Relaxed crystal structures

Zn3Ta2O8 (C2/c), relaxed in r2SCANh:
{"group": "C2/c", "cell": {"a": 19.007, "b": 5.87, "c": 5.192, "beta": 90.12}, "sites": [["Zn", "4e", 0, 0.1474, 0.25], ["Zn", "8f", 0.2198, 0.1541, 0.2363], ["Ta", "8f", 0.1146, 0.3392, 0.7369], ["O", "8f", 0.0588, 0.1239, 0.5853], ["O", "8f", 0.0693, 0.3862, 0.0731], ["O", "8f", 0.1795, 0.3988, 0.4396], ["O", "8f", 0.1929, 0.1458, 0.8657]]}

Ba2Hf3O8 (Cmmm), relaxed in r2SCANh:
{"group": "Cmmm", "cell": {"a": 21.566, "b": 4.169, "c": 4.111}, "sites": [["Hf", "2a", 0, 0, 0], ["Hf", "4g", 0.193, 0, 0], ["Ba", "4h", 0.0975, 0.5, 0.5], ["O", "2b", 0.5, 0, 0], ["O", "2d", 0, 0, 0.5], ["O", "4g", 0.0971, 0, 0], ["O", "4h", 0.182, 0, 0.5], ["O", "4g", 0.2935, 0, 0]]}

Cd2Hf3O8 (C2/m), relaxed in r2SCANh:
{"group": "C2/m", "cell": {"a": 10.678, "b": 6.385, "c": 5.465, "beta": 104.4}, "sites": [["Hf", "2c", 0, 0, 0.5], ["Hf", "4g", 0, 0.2584, 0], ["Cd", "4i", 0.708, 0, 0.6072], ["O", "8j", 0.1124, 0.2229, 0.3718], ["O", "4i", 0.0968, 0, 0.8777], ["O", "4i", 0.6021, 0, 0.9023]]}

HfO2 (I41/amd), relaxed in r2SCANh:
{"group": "I4_1/amd", "origin": 1, "cell": {"a": 3.987, "c": 10.534}, "sites": [["Hf", "4a", 0, 0, 0], ["O", "8e", 0, 0, 0.202]]}

Ba2Hf3O8 (I-4m2), relaxed in r2SCANh:
{"group": "I-4m2", "cell": {"a": 4.134, "c": 43.469}, "sites": [["Hf", "2a", 0, 0, 0], ["Hf", "4e", 0, 0, 0.0964], ["Hf", "4e", 0, 0, 0.1927], ["Hf", "2c", 0, 0.5, 0.25], ["Ba", "4e", 0, 0, 0.4518], ["Ba", "4e", 0, 0, 0.3554], ["O", "4e", 0, 0, 0.0482], ["O", "4e", 0, 0, 0.1446], ["O", "4e", 0, 0, 0.241], ["O", "4f", 0, 0.5, 0.0001], ["O", "4f", 0, 0.5, 0.097], ["O", "4f", 0, 0.5, 0.9043], ["O", "4f", 0, 0.5, 0.2007], ["O", "4f", 0, 0.5, 0.8133]]}

Ba2Hf3O8 (Cmmm), relaxed in r2SCANh:
{"group": "Cmmm", "cell": {"a": 65.285, "b": 4.13, "c": 4.141}, "sites": [["Hf", "2a", 0, 0, 0], ["Hf", "4g", 0.0642, 0, 0], ["Hf", "4g", 0.1283, 0, 0], ["Hf", "4g", 0.1924, 0, 0], ["Hf", "4h", 0.2308, 0, 0.5], ["Ba", "4h", 0.0321, 0.5, 0.5], ["Ba", "4h", 0.0962, 0.5, 0.5], ["Ba", "4h", 0.1603, 0.5, 0.5], ["O", "2b", 0.5, 0, 0], ["O", "2d", 0, 0, 0.5], ["O", "4g", 0.0321, 0, 0], ["O", "4g", 0.0962, 0, 0], ["O", "4g", 0.1604, 0, 0], ["O", "4g", 0.0641, 0.5, 0], ["O", "4h", 0.0642, 0, 0.5], ["O", "4g", 0.1277, 0.5, 0], ["O", "4h", 0.1289, 0, 0.5], ["O", "4g", 0.1883, 0.5, 0], ["O", "4h", 0.1977, 0, 0.5], ["O", "4g", 0.2247, 0, 0], ["O", "4h", 0.2373, 0.5, 0.5]]}

Ca3(PO4)2 (R-3m), relaxed in r2SCANh:
{"group": "R-3m", "cell": {"a": 5.235, "c": 18.604}, "sites": [["Ca", "3a", 0, 0, 0], ["Ca", "6c", 0, 0, 0.2032], ["P", "6c", 0, 0, 0.4051], ["O", "6c", 0, 0, 0.3234], ["O", "18h", 0.16, 0.84, 0.567]]}

Yb3(PO4)2 (R-3m), relaxed in r2SCANh:
{"group": "R-3m", "cell": {"a": 5.265, "c": 18.916}, "sites": [["Yb", "3a", 0, 0, 0], ["Yb", "6c", 0, 0, 0.2033], ["P", "6c", 0, 0, 0.4056], ["O", "6c", 0, 0, 0.3252], ["O", "18h", 0.159, 0.841, 0.5667]]}

Zn2Ti3O8 (P4332), relaxed in r2SCANh:
{"group": "P4_332", "cell": {"a": 8.359}, "sites": [["Zn", "8c", 0.9936, 0.9936, 0.9936], ["Ti", "12d", 0.125, 0.3631, 0.8869], ["O", "8c", 0.3917, 0.3917, 0.3917], ["O", "24e", 0.1064, 0.14, 0.3915]]}

Ba2Hf3O8 (P-4m2), relaxed in r2SCANh:
{"group": "P-4m2", "cell": {"a": 4.136, "c": 43.547}, "sites": [["Hf", "1a", 0, 0, 0], ["Hf", "2e", 0, 0, 0.0962], ["Hf", "2e", 0, 0, 0.1923], ["Hf", "2e", 0, 0, 0.2885], ["Hf", "2e", 0, 0, 0.3846], ["Hf", "2g", 0, 0.5, 0.4421], ["Hf", "1c", 0.5, 0.5, 0.5], ["Ba", "2f", 0.5, 0.5, 0.0481], ["Ba", "2f", 0.5, 0.5, 0.1443], ["Ba", "2f", 0.5, 0.5, 0.2404], ["Ba", "2f", 0.5, 0.5, 0.3366], ["O", "2e", 0, 0, 0.0481], ["O", "2e", 0, 0, 0.1443], ["O", "2e", 0, 0, 0.2404], ["O", "2e", 0, 0, 0.3366], ["O", "2e", 0, 0, 0.433], ["O", "2f", 0.5, 0.5, 0.4519], ["O", "2g", 0, 0.5, 0], ["O", "2g", 0, 0.5, 0.0962], ["O", "2g", 0, 0.5, 0.9038], ["O", "2g", 0, 0.5, 0.1924], ["O", "2g", 0, 0.5, 0.8078], ["O", "2g", 0, 0.5, 0.2894], ["O", "2g", 0, 0.5, 0.7124], ["O", "2g", 0, 0.5, 0.3926], ["O", "2g", 0, 0.5, 0.6215], ["O", "2g", 0, 0.5, 0.49]]}

Ba2Hf3O8 (C2/m), relaxed in r2SCANh:
{"group": "C2/m", "cell": {"a": 12.544, "b": 6.554, "c": 5.515, "beta": 110.33}, "sites": [["Hf", "2c", 0, 0, 0.5], ["Hf", "4g", 0, 0.2616, 0], ["Ba", "4i", 0.7188, 0, 0.6655], ["O", "8j", 0.0946, 0.2151, 0.3853], ["O", "4i", 0.0904, 0, 0.9019], ["O", "4i", 0.6003, 0, 0.9729]]}
